Relaxed crystal structures

Y3Ge6N11 (P4bm), relaxed in HSE06:
{"group": "P4bm", "cell": {"a": 10.268, "c": 5.108}, "sites": [["Y", "2a", 0, 0, 0], ["Y", "4c", 0.1836, 0.6836, 0.0027], ["Ge", "4c", 0.3788, 0.8788, 0.0817], ["Ge", "8d", 0.0811, 0.2061, 0.5641], ["N", "2b", 0.5, 0, 0.1247], ["N", "4c", 0.3471, 0.8471, 0.7307], ["N", "8d", 0.078, 0.8167, 0.7095], ["N", "8d", 0.0866, 0.2124, 0.2053]]}

Y2ScN3 (P-3m1), relaxed in HSE06:
{"group": "P-3m1", "cell": {"a": 3.364, "c": 8.234}, "sites": [["Y", "2d", "1/3", "2/3", 0.3267], ["Sc", "1a", 0, 0, 0], ["N", "1b", 0, 0, 0.5], ["N", "2d", "1/3", "2/3", 0.8456]]}

YSc2N3 (P-3m1), relaxed in HSE06:
{"group": "P-3m1", "cell": {"a": 3.27, "c": 8.009}, "sites": [["Y", "1a", 0, 0, 0], ["Sc", "2d", "1/3", "2/3", 0.3403], ["N", "1b", 0, 0, 0.5], ["N", "2d", "1/3", "2/3", 0.82]]}

Y2ScN3 (C2/c), relaxed in HSE06:
{"group": "C2/c", "cell": {"a": 5.829, "b": 10.098, "c": 11.153, "beta": 100.03}, "sites": [["Y", "8f", 0.2519, 0.084, 0.0001], ["Y", "4d", 0.25, 0.25, 0.5], ["Y", "4e", 0, 0.0831, 0.25], ["Sc", "4e", 0, 0.4166, 0.25], ["Sc", "4e", 0, 0.7503, 0.25], ["N", "8f", 0.1309, 0.2543, 0.1297], ["N", "8f", 0.118, 0.5833, 0.1297], ["N", "8f", 0.1309, 0.9123, 0.1297]]}
